Relaxed surfaces of Ge8Te7Se (R3m)

Miller indices refer to the conventional cell with roughly a = 8.4 Å, c = 22.1 Å. A slab's termination, or an adsorbate's site, needn't be the most stable one. Unless it was free, the lattice is the bulk crystal's, which may come from another functional.

A (01-15) slab (24 Ge, 3 Se and 21 Te atoms), relaxed in r2SCAN+rVV10 with the first 16 atoms held:
48
Lattice="8.2836 0 0 4.1418 13.9609 0 0 0 24.1574" pbc="T T F"
Te 2.073 3.803 10.835
Te 6.21 3.803 10.835
Te 4.142 10.786 10.834
Te 8.284 10.79 10.844
Ge 4.142 5.666 11.381
Ge 8.284 5.575 11.456
Ge 6.229 12.562 11.486
Ge 10.338 12.562 11.486
Te 4.142 0.734 12.685
Te 6.214 7.712 12.687
Te 10.353 7.712 12.687
Se 8.284 0.797 12.795
Ge 1.97 2.444 13.323
Ge 6.314 2.444 13.323
Ge 4.142 9.491 13.321
Ge 8.284 9.514 13.324
Te 4.142 2.924 7.219
Te 6.191 9.837 7.224
Te 10.376 9.837 7.224
Te 8.284 2.915 7.284
Ge 2.072 4.528 8.097
Ge 6.211 4.528 8.097
Ge 8.284 11.419 8.068
Ge 4.142 11.466 8.07
Te 8.284 6.879 8.979
Te 6.214 13.842 8.967
Te 10.353 13.842 8.967
Se 4.142 6.929 9.111
Ge 4.142 1.583 9.611
Ge 6.124 8.511 9.632
Ge 10.443 8.511 9.632
Ge 8.284 1.566 9.665
Te 4.142 4.66 14.371
Te 8.284 4.661 14.42
Te 6.199 11.666 14.439
Te 10.368 11.666 14.439
Ge 4.142 13.541 15.038
Ge 2.107 6.427 15.108
Ge 6.176 6.427 15.108
Ge 8.284 13.421 15.102
Se 8.284 8.713 16.099
Te 2.068 1.648 16.323
Te 6.216 1.648 16.323
Te 4.142 8.586 16.306
Ge 4.142 3.387 16.839
Ge 6.361 10.224 16.823
Ge 10.206 10.224 16.823
Ge 8.284 3.386 16.88

A (11-20) slab (24 Ge, 3 Se and 21 Te atoms), relaxed in r2SCAN+rVV10 with the first 24 atoms held:
48
Lattice="8.6502 0 0 0.7178 11.9553 0 0 0 26.6898" pbc="T T F"
Ge 6.967 8.997 11.173
Te 2.446 0.19 11.272
Te 6.771 0.189 11.275
Ge 6.674 3.005 11.258
Te 2.805 6.167 11.273
Te 7.13 6.167 11.276
Ge 2.708 8.982 11.29
Ge 2.283 3.02 11.375
Se 0.569 3.247 13.345
Te 4.79 3.176 13.345
Ge 0.397 5.862 13.345
Ge 4.685 5.978 13.345
Te 0.832 9.161 13.345
Te 5.149 9.153 13.345
Ge 0.74 11.948 13.345
Ge 5.031 11.947 13.345
Ge 2.283 3.02 15.314
Te 2.446 0.19 15.418
Te 6.771 0.189 15.414
Ge 6.674 3.005 15.432
Te 2.805 6.167 15.417
Te 7.13 6.167 15.414
Ge 2.708 8.982 15.4
Ge 6.967 8.997 15.517
Te 6.782 0.262 7.138
Te 7.099 6.256 7.157
Ge 6.959 2.959 7.45
Ge 7.252 8.96 7.513
Te 0.503 3.163 9.114
Ge 8.962 5.927 9.146
Te 0.876 9.141 9.082
Te 4.869 3.281 9.213
Se 5.373 9.315 9.21
Ge 5.552 11.874 9.229
Ge 9.342 11.904 9.157
Ge 5.153 6.015 9.264
Ge 5.153 6.015 17.426
Te 4.869 3.281 17.477
Ge 8.962 5.927 17.544
Se 5.373 9.315 17.479
Ge 5.552 11.874 17.461
Ge 9.342 11.904 17.533
Te 0.503 3.163 17.576
Te 0.876 9.141 17.608
Ge 6.959 2.959 19.239
Ge 7.252 8.96 19.177
Te 7.099 6.256 19.533
Te 6.782 0.262 19.552

A (01-15) slab (24 Ge, 3 Se and 21 Te atoms), relaxed in r2SCAN+rVV10 with the first 16 atoms held:
48
Lattice="8.2836 0 0 4.1418 13.9609 0 0 0 24.1722" pbc="T T F"
Te 2.072 1.568 10.836
Te 6.211 1.568 10.836
Te 4.142 8.551 10.834
Se 8.284 8.614 10.943
Ge 8.284 3.347 11.47
Ge 4.142 3.371 11.472
Ge 6.314 10.261 11.472
Ge 10.253 10.261 11.472
Te 2.069 5.476 12.688
Te 6.215 5.476 12.688
Te 4.142 12.464 12.697
Te 8.284 12.459 12.686
Ge 8.284 7.339 13.233
Ge 2.055 0.275 13.338
Ge 6.229 0.275 13.338
Ge 4.142 7.248 13.309
Te 4.142 0.672 7.221
Te 6.237 7.699 7.268
Te 10.331 7.699 7.268
Se 8.284 0.695 7.455
Ge 1.972 2.208 8.077
Ge 6.312 2.208 8.077
Ge 4.142 9.272 8.099
Ge 8.284 9.243 8.287
Te 4.142 4.632 8.98
Te 8.284 4.651 8.973
Te 6.217 11.623 8.98
Te 10.35 11.623 8.98
Ge 4.142 13.33 9.645
Ge 8.284 13.33 9.615
Ge 2.085 6.332 9.656
Ge 6.198 6.332 9.656
Te 8.284 2.439 14.4
Se 4.142 2.495 14.402
Te 6.202 9.429 14.46
Te 10.365 9.429 14.46
Ge 2.181 4.127 15.079
Ge 6.102 4.127 15.079
Ge 4.142 11.21 15.134
Ge 8.284 11.212 15.124
Te 8.284 6.362 16.204
Te 4.142 6.351 16.335
Te 6.243 13.457 16.31
Te 10.324 13.457 16.31
Ge 4.142 1.311 16.724
Ge 8.284 1.191 16.861
Ge 6.235 8.055 16.881
Ge 10.332 8.055 16.881

A (01-12) slab (16 Ge, 2 Se and 14 Te atoms), relaxed in r2SCAN+rVV10 with the first 16 atoms held:
32
Lattice="8.2836 0 0 0 8.6502 0 0 0 23.4" pbc="T T F"
Ge 4.142 0.397 9.988
Ge 0 0.347 10.095
Ge 0 4.707 10.096
Ge 4.142 4.685 10.103
Te 2.07 2.805 10.292
Te 6.214 2.805 10.292
Te 2.073 7.13 10.292
Te 6.21 7.13 10.292
Ge 2.087 2.708 13.108
Ge 6.197 2.708 13.108
Ge 1.97 6.967 13.123
Ge 6.314 6.967 13.123
Te 0 0.823 13.279
Te 4.142 0.832 13.287
Te 4.142 5.149 13.278
Se 0 5.253 13.35
Te 0 0.661 7.276
Te 0 4.98 7.343
Te 4.142 4.991 7.267
Se 4.142 0.741 7.434
Ge 2.173 2.412 7.509
Ge 6.111 2.412 7.509
Ge 2.063 6.811 7.502
Ge 6.221 6.811 7.502
Ge 0 4.899 15.899
Ge 0 0.512 16.013
Ge 4.142 0.527 16.015
Te 2.049 3.054 16.031
Te 6.234 3.054 16.031
Ge 4.142 4.835 16.004
Te 2.077 7.357 16.061
Te 6.206 7.357 16.061

A (0001) slab (16 Ge, 2 Se and 14 Te atoms), relaxed in r2SCAN+rVV10 with the first 16 atoms held:
32
Lattice="8.2836 0 0 -4.1418 7.1738 0 0 0 26.5478" pbc="T T F"
Te 0 0 10.745
Te 4.142 0.002 10.734
Te 2.072 3.586 10.734
Te 6.211 3.586 10.734
Ge 2.055 1.186 12.21
Ge 6.229 1.186 12.21
Ge 0 4.783 12.196
Ge 4.142 4.801 12.21
Te 0 2.394 14.338
Te -2.069 5.977 14.338
Te 2.069 5.977 14.338
Se 4.142 2.391 14.464
Ge 0 0 15.785
Ge 4.142 0.117 15.767
Ge 2.172 3.528 15.767
Ge 6.111 3.528 15.767
Te 2.076 1.199 7.065
Te 6.208 1.199 7.065
Te 4.142 4.777 7.065
Se 0 4.783 7.256
Ge 4.142 2.391 8.465
Ge 0 2.47 8.468
Ge -2.003 5.939 8.468
Ge 2.003 5.939 8.468
Te 0 4.783 17.976
Te 2.073 1.197 18.065
Te 6.211 1.197 18.065
Te 4.142 4.781 18.065
Ge 0 2.434 19.492
Ge 4.142 2.391 19.534
Ge -2.034 5.957 19.492
Ge 2.034 5.957 19.492
